Relaxed structures: R-3m BaTiF6(11-20) on R-3c Al2O3(0001)

2 cells of BaTiF6(11-20) on 3 of Al2O3(0001), with [1-10-1] along [1-210]; the film is strained by −0.7% and −3.0% in the plane and +1.6% along its normal. The learned potential PET-MAD placed the film on the substrate, for up to three pairs of terminations. DFT then relaxed up to 6 Å on each side of the interface, with the rest of the substrate held and the rest of the film rigid, and the same atoms of each slab alone.

The interface (48 Al, 10 Ba, 60 F, 72 O and 10 Ti atoms), relaxed in r2SCAN+rVV10:
200
Lattice="4.7491 0 0 -2.3745 12.3384 0 0 0 50.4" pbc="T T F"
Al 0.001 2.742 7.463
Al 2.375 6.855 7.463
Al 0.001 10.968 7.463
O 3.249 0.062 7.656
O 0.804 1.268 7.656
O 3.071 2.781 7.655
O 0.875 4.175 7.656
O 3.178 5.381 7.656
O 0.697 6.894 7.655
O -1.5 8.288 7.656
O 0.804 9.494 7.656
O -1.678 11.007 7.655
Al 2.375 1.37 8.538
Al 0 5.483 8.538
Al 2.375 9.595 8.538
Al 0 0 8.802
Al 2.375 4.112 8.802
Al 0 8.225 8.802
O 1.637 0.089 9.803
O 3.853 1.371 9.803
O 1.634 2.649 9.802
O -0.737 4.202 9.803
O 1.478 5.484 9.803
O -0.74 6.762 9.802
O 1.637 8.314 9.803
O -0.896 9.596 9.803
O 1.634 10.875 9.802
Al 0 2.741 10.677
Al 2.375 6.854 10.677
Al 0 10.967 10.677
Al 2.374 1.371 11.134
Al 0 5.484 11.134
Al 2.374 9.597 11.134
O 0.727 1.482 11.98
O 3.295 2.742 11.98
O 0.727 4.001 11.98
O 3.102 5.595 11.98
O 0.92 6.855 11.98
O 3.102 8.114 11.98
O 0.727 9.708 11.98
O -1.454 10.967 11.98
O 0.727 12.227 11.98
Al 0 0 12.818
Al 2.375 4.113 12.818
Al 0 8.226 12.818
Al 0 2.742 13.3
Al 2.374 6.855 13.3
Al 0 10.967 13.3
O 1.454 0 14.138
O 4.022 1.26 14.138
O 1.647 2.853 14.138
O 3.829 4.113 14.138
O 1.647 5.372 14.138
O -0.727 6.966 14.138
O 1.454 8.226 14.138
O -0.727 9.485 14.138
O 1.647 11.079 14.138
Al 2.374 1.371 14.976
Al 0 5.484 14.976
Al 2.374 9.597 14.976
Al 0 0 15.459
Al 2.375 4.113 15.459
Al 0 8.226 15.459
O 3.102 0.111 16.297
O 0.92 1.371 16.297
O 3.102 2.631 16.297
O 0.727 4.224 16.297
O 3.295 5.484 16.297
O 0.727 6.743 16.297
O 3.102 8.337 16.297
O 0.92 9.597 16.297
O -1.647 10.856 16.297
Al 0 2.742 17.135
Al 2.374 6.855 17.135
Al 0 10.967 17.135
Al 2.374 1.371 17.618
Al 0 5.484 17.618
Al 2.374 9.597 17.618
O 4.022 1.482 18.456
O 1.454 2.742 18.456
O -0.727 4.001 18.456
O 1.647 5.595 18.456
O -0.92 6.855 18.456
O 1.647 8.114 18.456
O -0.727 9.708 18.456
O 1.454 10.967 18.456
O -0.727 12.227 18.456
Al 4.748 0.002 19.322
Al 2.359 4.067 19.327
Al 0.013 8.27 19.338
Al 2.38 6.847 19.61
Al -0.002 2.732 19.811
Al 0 10.996 19.805
O 3.275 0.029 20.629
O 0.746 1.27 20.637
O 3.096 2.877 20.64
O 0.916 4.14 20.632
O 0.722 9.469 20.627
O -1.651 11.052 20.625
O 3.108 5.522 20.712
O 0.86 6.93 20.702
O -1.508 8.141 20.692
Al 2.356 1.356 21.696
Al 0.033 5.439 21.741
Al 2.38 9.67 21.712
Al 4.74 0.023 21.927
Al 2.364 4.06 21.982
Al 2.418 6.854 22.032
Al 0.036 8.278 22.006
O 1.562 0.08 22.81
O 3.866 1.329 22.807
O 1.62 2.689 22.817
O -0.788 4.193 22.782
O 1.568 5.492 22.784
O -0.73 6.833 22.789
O 1.648 8.267 22.777
O -0.85 9.582 22.793
O 1.641 10.947 22.767
Al -0.033 2.736 23.313
Al 0.008 10.989 23.3
F -0.246 2.81 25.071
Ba 2.336 6.866 25.116
F 0.193 10.902 25.059
F 2.024 4.205 25.489
F 2.623 9.523 25.52
F -0.151 5.43 26.016
F 0.063 8.317 26.025
Ti 0.634 3.86 26.626
Ti -0.718 9.898 26.616
Ba 3.514 0.71 26.763
F -1.34 11.674 26.79
F 1.259 2.096 26.855
F 3.89 3.304 27.607
F 0.768 10.471 27.607
F 1.469 4.55 28.035
F -1.541 9.25 28.055
F 4.699 0.081 29.087
F 2.393 1.33 29.103
F -1.174 6.194 29.063
F 1.118 7.564 29.063
F 0.424 2.42 30.265
Ti -0.028 6.88 30.331
F -0.478 11.338 30.284
Ti 1.16 0.709 30.377
Ba 2.949 3.858 30.371
F 0.704 5.161 30.448
F -0.762 8.598 30.446
Ba 1.741 9.902 30.371
F 4.714 0.099 31.66
F 2.351 1.327 31.66
F 3.527 6.269 31.66
F 1.164 7.496 31.66
F 4.12 3.183 32.788
F 1.758 4.411 32.788
F 2.933 9.352 32.788
F 0.571 10.581 32.788
Ba 3.533 0.713 34.09
F 1.284 2.073 34.09
Ti 0.565 3.797 34.089
F -0.154 5.522 34.089
Ba 2.345 6.882 34.09
F 0.096 8.242 34.09
Ti -0.622 9.967 34.089
F -1.341 11.691 34.089
F 4.12 3.184 35.391
F 1.758 4.411 35.391
F 2.933 9.353 35.391
F 0.571 10.58 35.391
F 4.714 0.099 36.519
F 2.352 1.327 36.518
F 3.527 6.268 36.519
F 1.165 7.496 36.518
Ti 1.159 0.713 37.82
F 0.44 2.438 37.82
Ba 2.939 3.798 37.821
F 0.69 5.157 37.821
Ti -0.029 6.882 37.82
F -0.748 8.607 37.82
Ba 1.752 9.967 37.821
F -0.497 11.327 37.821
F 4.721 0.096 39.113
F 2.341 1.329 39.116
F 3.534 6.265 39.113
F 1.154 7.498 39.116
F -0.574 3.179 40.294
F 1.715 4.414 40.3
F -1.761 9.348 40.294
F 0.528 10.584 40.3
Ba 3.535 0.713 41.454
Ba 2.347 6.882 41.454
F 1.368 2.092 41.678
Ti 0.568 3.796 41.682
F -0.235 5.5 41.671
F 0.181 8.261 41.678
Ti -0.62 9.965 41.682
F -1.423 11.669 41.671
F 4.143 3.048 42.871
F 1.734 4.541 42.879
F 2.955 9.217 42.871
F 0.546 10.71 42.879

The strained slab of R-3m BaTiF6(11-20) alone (10 Ba, 60 F and 10 Ti atoms), relaxed in r2SCAN+rVV10:
80
Lattice="4.7491 0 0 -2.3745 12.3384 0 0 0 30.72" pbc="T T F"
F 4.149 3.035 6.576
F 1.764 4.542 6.59
F 2.957 9.206 6.58
F 0.572 10.712 6.587
F 1.373 2.096 7.801
Ti 0.569 3.798 7.756
F -0.233 5.501 7.763
F 0.186 8.265 7.797
Ti -0.618 9.967 7.756
F -1.42 11.67 7.767
Ba 3.539 0.712 8.04
Ba 2.352 6.881 8.04
F -0.584 3.186 9.146
F -1.767 9.353 9.149
F 1.697 4.427 9.16
F 0.515 10.595 9.157
F -0.009 0.088 10.351
F 2.355 1.331 10.36
F -1.196 6.256 10.351
F 1.168 7.5 10.36
F 0.439 2.425 11.64
Ba 2.945 3.798 11.569
F -0.748 8.594 11.642
Ba 1.758 9.967 11.569
Ti 1.166 0.713 11.676
F 0.703 5.17 11.659
Ti -0.021 6.882 11.676
F -0.485 11.339 11.657
F 4.72 0.105 12.95
F 3.532 6.274 12.95
F 2.357 1.332 12.95
F 1.17 7.501 12.95
F 4.126 3.188 14.078
F 1.764 4.417 14.078
F 2.939 9.358 14.078
F 0.576 10.586 14.078
Ba 3.538 0.718 15.38
F 1.289 2.078 15.38
Ti 0.57 3.803 15.379
F -0.148 5.527 15.379
Ba 2.351 6.887 15.38
F 0.102 8.247 15.38
Ti -0.617 9.972 15.379
F -1.336 11.697 15.379
F 4.126 3.189 16.681
F 1.763 4.417 16.681
F 2.939 9.358 16.681
F 0.576 10.586 16.681
F 4.72 0.104 17.809
F 2.357 1.332 17.809
F 3.532 6.273 17.809
F 1.17 7.501 17.809
Ti 1.164 0.718 19.11
F 0.445 2.443 19.11
Ba 2.944 3.803 19.111
F 0.696 5.163 19.111
Ti -0.023 6.887 19.11
F -0.742 8.612 19.11
Ba 1.757 9.972 19.111
F -0.492 11.332 19.111
F 4.726 0.101 20.403
F 2.347 1.334 20.407
F 3.539 6.271 20.403
F 1.159 7.503 20.407
F -0.568 3.184 21.584
F 1.72 4.419 21.59
F -1.755 9.353 21.584
F 0.533 10.589 21.59
Ba 3.54 0.718 22.744
Ba 2.353 6.887 22.744
F 1.374 2.097 22.968
Ti 0.573 3.801 22.973
F -0.23 5.505 22.961
F 0.187 8.266 22.968
Ti -0.614 9.97 22.973
F -1.417 11.674 22.961
F 4.148 3.053 24.161
F 1.739 4.546 24.169
F 2.961 9.223 24.161
F 0.552 10.716 24.169
